Relaxed structures from a DFT study of an O vacancy near the interface of amorphous Al2O3 on amorphous InGaZnO4

They can include metastable forms and reference structures, such as a clean host or a free molecule. Learned potentials proposed many of the starting structures, and made any amorphous part.

A periodic cell (Al104Ga40In40O315Zn40, charge +1, net moment 1 μB), relaxed in HSE06:
539
Lattice="11 11 0 -11 11 0 0 0 25.6374" pbc="T T T"
O -3.423 9.465 0.219
O 7.577 9.464 0.215
O 0.26 9.904 0.23
O 0.262 20.907 0.224
Ga -2.694 3.753 0.301
Ga -2.696 14.75 0.305
In 2.586 3.95 0.49
In 2.587 14.95 0.491
O -5.303 7.197 0.636
O 5.7 7.194 0.638
Zn -4.088 11.228 0.649
Zn 6.917 11.229 0.645
Zn -7.46 11.548 0.663
Zn 3.542 11.546 0.663
In -1.596 9.069 1.044
In -1.592 20.071 1.038
Ga -5.311 5.313 1.06
O -2.013 5.322 1.081
In -0.041 6.127 1.148
In -7.423 7.519 1.056
In 3.579 7.518 1.052
O 1.392 7.708 1.112
Ga -5.312 16.309 1.063
O -2.015 16.32 1.083
In -0.043 17.13 1.142
O 1.39 18.71 1.108
O -5.157 14.221 1.171
O 5.84 14.223 1.164
O 3.837 5.397 1.285
O 3.838 16.398 1.284
O -1.915 2.679 1.607
Zn -0.006 2.882 1.611
O -7.658 9.814 1.583
O 3.338 9.815 1.586
O -7.938 13.208 1.639
O 3.062 13.204 1.638
O -1.918 13.674 1.611
Zn -0.009 13.88 1.616
O 0.394 0.953 1.721
O 0.393 11.95 1.727
Zn -9.536 9.645 1.811
Zn 1.46 9.64 1.817
O 0.928 4.464 2.184
O 0.925 15.467 2.178
O -5.176 11.285 2.327
O 5.821 11.284 2.323
O -1.34 7.528 2.513
O -2.19 10.555 2.487
O 8.81 10.561 2.473
O -1.337 18.531 2.509
Ga -5.184 13.105 2.565
Ga 5.813 13.107 2.555
O -4.617 5.566 2.848
Zn -2.553 5.794 2.933
O -4.621 16.56 2.853
Zn -2.55 16.794 2.934
O -6.704 7.702 3.063
O 4.297 7.7 3.059
Ga -0.624 11.281 3.085
Ga 10.374 11.287 3.078
Ga -8.151 13.016 3.436
Ga 2.852 13.011 3.435
Zn -2.14 2.857 3.513
O 0.417 9.713 3.491
In -6.723 9.876 3.461
In 4.27 9.876 3.463
Zn -2.141 13.843 3.517
O 0.417 20.72 3.482
O 1.065 6.696 3.702
O 1.074 17.705 3.696
O -3.837 13.056 3.827
O 7.166 13.06 3.806
Ga -0.248 7.963 3.941
O -6.393 13.661 3.882
O 4.608 13.663 3.873
Ga -0.238 18.969 3.931
Ga 1.355 4.856 3.973
Zn -6.004 15.669 3.972
Zn 5 15.673 3.963
Ga 1.36 15.863 3.96
In -3.615 10.902 4.128
In 7.382 10.906 4.108
O -8.082 11.347 4.142
Zn 2.886 7.097 4.234
O 2.913 11.347 4.159
O -1.683 4.544 4.266
In -4.983 7.323 4.274
In 6.023 7.325 4.259
O -1.681 15.533 4.258
Zn 2.889 18.109 4.254
O 1.644 2.997 4.37
O -4.968 9.379 4.406
O 6.028 9.382 4.405
O 1.649 13.999 4.359
O -0.88 1.45 4.481
O -0.875 12.44 4.491
O 3.217 5.168 4.58
O 3.219 16.175 4.562
O -3.104 6.894 4.992
Zn -9.386 10.17 5.025
Zn 1.604 10.158 5.039
O -3.096 17.885 4.975
O -8.028 8.819 5.121
O 2.962 8.808 5.106
O -2.25 10.07 5.507
O 8.749 10.072 5.484
Ga -5.286 13.397 5.497
Ga 5.722 13.412 5.485
O -4.831 15.206 5.531
O 6.178 15.216 5.516
Zn 0.139 2.953 5.679
O -0.377 8.105 5.732
Zn 0.14 13.951 5.667
O -0.365 19.109 5.726
O 0.871 4.91 5.905
In -2.755 5.002 5.95
O -4.43 11.866 5.939
O 6.594 11.887 5.923
O 0.865 15.906 5.883
In -2.736 15.997 5.944
O -5.935 6.835 6.116
O 5.068 6.825 6.099
In 2.798 4.043 6.401
In 2.802 15.045 6.373
In -2.352 8.219 6.546
In -1.209 11.524 6.495
In 9.775 11.533 6.474
In -2.339 19.221 6.522
O -6.851 13.334 6.595
O 4.163 13.334 6.579
Zn 0.273 6.547 6.716
O -10.173 10.733 6.721
Zn 0.286 17.54 6.707
O 0.852 10.725 6.753
In -7.127 8.289 6.922
In 3.876 8.283 6.89
O -1.251 2.589 7.048
O -1.242 13.586 7.045
Zn -8.254 11.927 7.099
Zn 2.763 11.953 7.054
O 1.511 2.534 7.197
O 4.167 10.387 7.239
O 1.514 13.538 7.18
O -6.838 10.384 7.287
Zn -5.346 16.354 7.32
Zn -5.36 5.396 7.376
O -1.615 6.307 7.368
O -1.61 17.309 7.353
O 1.737 7.705 7.621
In 6.4 10.819 7.634
O 1.73 18.689 7.606
O 7.056 8.808 7.735
In -4.612 10.803 7.664
O -3.565 4.414 7.779
O -3.923 8.803 7.807
O -3.545 15.407 7.77
Ga 0.824 20.305 7.915
Ga 0.86 9.325 7.979
O 4 15.495 8.01
O 4.019 4.49 8.054
O 8.451 11.415 8.143
O -2.544 11.409 8.152
In -2.892 13.541 8.514
In 8.085 13.545 8.518
Ga -6.575 13.669 8.555
Ga 4.433 13.716 8.555
O -0.825 9.072 8.692
O -4.898 12.87 8.662
O 6.086 12.858 8.671
O -0.862 20.06 8.65
In 0.232 3 8.805
In 0.251 14.021 8.797
Zn -2.453 5.503 9.012
O -6.794 8.311 9.015
O 4.196 8.319 8.986
Zn -2.432 16.503 8.996
Ga 3.914 10.236 9.108
O -7.662 12.14 9.105
O 3.355 12.153 9.081
O 5.948 6.096 9.227
Ga -7.105 10.203 9.178
O -5.064 6.102 9.276
O -9.018 9.752 9.346
O 2.035 9.759 9.434
In 6.286 8.121 9.54
O -0.016 12.092 9.541
O -0.021 1.085 9.566
O -1.567 3.777 9.647
Zn 2.278 7.535 9.552
In -4.698 8.131 9.638
O -1.55 14.791 9.639
Zn 2.253 18.579 9.569
O 5.72 10.33 9.747
O -5.288 10.36 9.775
O 1.644 3.907 10.011
In -1.607 10.911 9.988
In 9.379 10.914 9.977
O 1.665 14.884 10.022
Zn -9.319 11.489 10.148
Zn 1.696 11.558 10.116
Ga -1.012 18.904 10.14
Ga 4.707 5.221 10.234
O -2.656 7.045 10.233
Ga -1.002 7.898 10.167
O -2.687 18.066 10.208
O 0.51 6.919 10.404
O -6.496 14.383 10.375
O 4.518 14.43 10.373
Ga 4.705 16.291 10.36
O 0.475 17.904 10.386
Zn -4.838 12.203 10.557
Zn 6.139 12.163 10.57
O -2.888 12.484 10.59
O 8.082 12.469 10.597
O 3.287 6.397 10.727
O 3.22 17.42 10.759
Ga 2.84 3.027 11.179
Ga 2.875 14.033 11.199
O -1.255 9.363 11.325
O -1.255 20.365 11.306
In 1.109 5.288 11.601
In 1.179 16.314 11.607
O -8.827 12.421 11.717
O 2.215 12.407 11.726
In -1.787 13.816 11.746
In -1.829 2.818 11.752
O -7.626 9.355 11.855
O 5.516 5.787 11.989
O -5.56 5.929 12.025
Zn -3.459 6.265 11.978
Ga 4.332 7.208 12.047
Ga -6.781 7.512 11.983
O -5.112 8.48 11.967
Zn -3.383 17.243 11.961
O 5.631 8.543 12.062
O -5.718 12.185 12.242
O -0.071 3.657 12.282
O 5.229 12.174 12.256
O -0.033 14.656 12.278
O -2.885 4.51 12.404
Zn -6.015 10.31 12.423
O -2.85 15.497 12.412
O 2.819 4.286 12.498
O 2.833 15.266 12.526
Zn 4.893 10.338 12.62
O -0.88 1.068 12.804
O -0.847 12.06 12.795
Ga 0.941 1.262 13.066
Ga -1.221 8.943 13.122
Ga 0.962 12.302 13.062
Ga -1.223 19.952 13.105
O -2.705 7.75 13.225
O -2.775 18.799 13.153
Ga -8.722 9.107 13.342
O 3.253 7.504 13.44
Ga 2.274 9.174 13.401
Zn 4.349 15.909 13.443
O 0.524 19.283 13.428
Zn 4.361 4.691 13.463
O 0.543 8.309 13.452
O 3.261 18.349 13.518
O 0.531 5.624 13.625
O 0.557 16.621 13.634
Ga -5.006 12.958 13.708
Ga 5.924 13.031 13.704
Ga -4.317 8.43 13.775
Ga 6.647 8.452 13.798
O -3.168 13.157 13.781
O 7.774 13.17 13.774
O -9.462 10.748 13.925
O 1.552 10.798 13.975
O -5.094 14.764 14.034
O 5.866 14.832 14.017
Al 0.053 3.992 14.077
Al -3.255 4.051 14.065
O -4.746 10.182 14.092
O 6.252 10.204 14.131
Al -3.231 15.04 14.071
Al 0.062 15.001 14.069
O 1.023 2.533 14.336
O 1.019 13.545 14.359
Al 0.623 6.982 14.645
O -1.514 9.931 14.617
O 9.464 9.93 14.603
Al 0.634 17.982 14.651
In -1.664 12.051 14.808
In 9.3 12.065 14.799
O -1.569 3.793 14.852
O -1.556 14.823 14.858
O -3.531 5.571 15.047
O -3.544 16.587 15.024
O -7.889 9.227 15.113
O -5.254 7.6 15.232
O 5.716 7.62 15.238
O 3.101 9.236 15.162
O 4.138 5.71 15.27
Al -7.361 7.505 15.334
Al 3.651 7.52 15.341
O -5.661 12.431 15.395
O 5.313 12.457 15.396
O 4.128 16.7 15.358
O -0.798 7.237 15.629
O -0.817 18.236 15.601
O 1.991 6.767 15.685
Al -9.045 10.438 15.668
Al 1.956 10.452 15.734
Al -4.799 10.912 15.7
Al 6.19 10.952 15.73
O 1.967 17.773 15.74
O 3.099 3.414 15.823
Al -5.17 5.689 15.832
Al -5.173 16.701 15.827
O 3.075 14.417 15.862
Al 1.415 2.528 16.084
O 0.68 4.276 16.063
Al 2.449 5.05 16.072
Al -2.366 6.49 16.067
Al -1.172 8.973 16.079
Al 1.41 13.542 16.108
O 0.668 15.28 16.112
Al 2.451 16.06 16.105
Al -2.377 17.49 16.062
Al -1.173 19.972 16.061
O -3.16 11.304 16.238
O 7.834 11.325 16.247
O -8.745 12.006 16.314
O 2.254 12.024 16.348
O -2.811 8.243 16.38
O 8.177 8.25 16.36
O 0.457 9.677 16.403
Al -6.388 13.754 16.416
Al 4.593 13.77 16.437
O 0.462 20.666 16.376
O -0.464 1.879 16.461
O -0.467 12.882 16.466
Al -1.187 3.569 16.671
Al -1.176 14.58 16.673
O -5.466 9.738 16.811
O 5.523 9.751 16.82
O -5.258 15.117 16.772
O 5.752 15.102 16.782
Al -4.488 8.207 16.946
Al 6.512 8.226 16.952
O -2.065 5.143 17.202
O -2.932 13.806 17.244
O -2.084 16.143 17.197
O -7.046 7.662 17.298
O 3.947 7.656 17.294
O 8.08 13.816 17.256
O -4.338 6.381 17.37
O -4.348 17.399 17.359
Al -3.716 4.332 17.628
Al -3.721 15.317 17.626
O -8.275 10.163 17.688
O 2.714 10.164 17.698
O 2.511 5.224 17.84
Al -3.099 12.152 17.785
Al 7.906 12.166 17.799
Al -6.816 9.307 17.851
Al 4.174 9.305 17.856
O -6.7 12.942 17.934
O 2.516 16.225 17.872
O 4.293 12.946 17.952
O 1.545 2.591 18.055
Al 0.971 9.587 18.116
Al -8.361 12.058 18.146
O 1.53 13.595 18.085
Al 0.979 20.586 18.087
Al 2.629 12.074 18.174
Al 2.73 17.885 18.349
Al 2.727 6.875 18.351
O -0.67 3.519 18.494
O -0.691 14.52 18.504
Al -0.104 1.796 18.642
Al 1.154 4.311 18.641
O 1.371 7.947 18.57
O -0.811 9.097 18.586
O -4.515 11.534 18.649
Al 1.143 15.321 18.643
O 1.37 18.954 18.573
O -0.815 20.099 18.565
O -4.268 8.485 18.725
O 6.73 8.492 18.726
O 6.485 11.542 18.65
Al -0.116 12.803 18.664
O -10.127 11.213 18.829
O 0.869 11.218 18.846
O -1.674 11.82 18.765
O 9.333 11.824 18.765
O 0.121 5.75 18.904
O 0.106 16.757 18.891
Al -1.54 5.049 19.215
Al -3.795 6.778 19.159
Al -1.549 16.055 19.217
Al -3.8 17.779 19.154
O -3.535 4.745 19.338
O -2.057 6.831 19.332
Al -0.311 7.438 19.288
O -3.544 15.75 19.331
O -2.065 17.837 19.329
Al -0.312 18.445 19.281
Al -5.881 12.51 19.475
Al 5.118 12.512 19.484
O -6.454 9.349 19.632
O 4.541 9.347 19.633
Al -1.523 10.312 19.667
Al 9.48 10.309 19.657
Al -4.625 9.965 19.795
Al 6.374 9.969 19.798
O 3.466 6.736 19.949
O -7.658 11.885 19.881
O 3.336 11.886 19.899
O 3.464 17.745 19.953
O 1.887 4.249 20.341
O 0.46 1.924 20.442
O -5.05 6.387 20.36
O 5.949 6.389 20.359
O 1.867 15.26 20.351
O -3.013 10.175 20.508
O 7.991 10.177 20.503
O 0.445 12.925 20.461
O -5.014 13.805 20.457
O 5.986 13.805 20.462
Al -6.153 7.767 20.741
Al 4.848 7.767 20.742
Al -10.029 11.206 20.718
Al 0.965 11.208 20.733
O -8.94 9.765 20.85
Al -4.85 15.624 20.796
Al 6.15 15.624 20.795
O -1.229 4.705 20.944
O 2.052 9.76 20.85
Al -7.249 10.47 20.945
O -5.433 11.356 20.881
O 5.567 11.354 20.882
O -1.234 15.713 20.943
O 0.101 7.477 21.012
Al 3.745 10.464 20.951
O 0.102 18.479 21.006
Al 2.953 5.478 21.065
O -0.566 10.384 21.096
Al 2.949 16.483 21.064
O -0.559 21.381 21.084
Al 1.306 3.006 21.473
O -4.802 8.788 21.453
O 6.198 8.791 21.451
Al 1.298 14.013 21.479
O 4.376 4.573 21.645
O 4.371 15.573 21.641
Al 0.057 5.78 21.81
Al 1.654 8.176 21.775
Al -4.401 12.664 21.816
Al 6.599 12.664 21.819
Al 0.056 16.784 21.809
Al 1.659 19.178 21.77
O -7.387 8.256 22.001
O 3.613 8.257 21.999
Al -3.413 9.621 22.134
Al 7.59 9.623 22.13
O 1.826 6.289 22.151
O -2.739 13.349 22.249
O 8.26 13.348 22.248
O 1.824 17.292 22.155
O -3.816 4.856 22.306
O -3.815 15.856 22.306
Al -2.131 4.202 22.391
Al -2.128 15.204 22.393
O -10.007 11.478 22.53
O 0.993 11.47 22.541
O -8.309 13.457 22.5
O 2.684 13.46 22.505
O 0.449 3.987 22.631
O 0.435 14.987 22.636
O -7.139 10.939 22.751
O 3.858 10.938 22.755
Al -0.4 10.243 22.878
Al -6.855 14.362 22.916
Al 4.141 14.365 22.915
Al -0.396 21.245 22.868
O -1.947 9.077 22.987
O 9.055 9.079 22.982
O -4.01 11.109 23.002
O 6.989 11.108 23
O -1.215 5.938 23.084
O -5.393 13.39 23.127
O 5.604 13.391 23.126
O -1.218 16.941 23.083
O 0.758 8.858 23.274
Al -8.538 11.854 23.301
Al 2.461 11.857 23.307
O 0.762 19.863 23.269
O -5.964 6.461 23.597
O 5.036 6.463 23.597
Al -6.851 7.925 23.626
Al 4.148 7.926 23.625
Al -4.421 5.764 23.709
Al -5.653 10.845 23.72
Al 5.347 10.844 23.721
Al -4.421 16.763 23.71
Al -1.718 7.462 23.755
Al -1.719 18.465 23.751
Al -2.302 12.727 23.864
Al 8.702 12.729 23.863
O -1.684 3.543 24.195
O -3.415 7.165 24.185
O -5.634 9.139 24.235
O 5.364 9.138 24.236
O -1.014 11.529 24.181
O 9.989 11.531 24.175
O -1.688 14.544 24.201
O -3.416 18.166 24.183
Al 0.103 3.925 24.321
Al 0.099 14.923 24.327
O -6.937 14.475 24.681
O 4.061 14.476 24.68
O 2.83 8.057 24.756
O 2.832 19.058 24.757
Al 1.04 8.393 25.006
O -8.863 11.528 24.957
O 2.136 11.528 24.963
Al -5.285 13.645 25.02
Al 5.714 13.646 25.017
Al 1.042 19.396 25
O -4.304 4.618 25.101
O -4.307 15.617 25.103
O 1.003 5.122 25.219
O -0.731 7.657 25.221
Al -4.444 8.222 25.18
Al 6.556 8.22 25.179
O -5.807 11.812 25.216
O 5.194 11.812 25.216
O -3.499 12.959 25.175
O 7.503 12.96 25.172
O 1.003 16.12 25.218
O -0.731 18.659 25.215
O 0.571 2.562 25.326
O 0.568 13.56 25.331
Al 0.43 0.738 25.487
Al 0.429 11.736 25.492
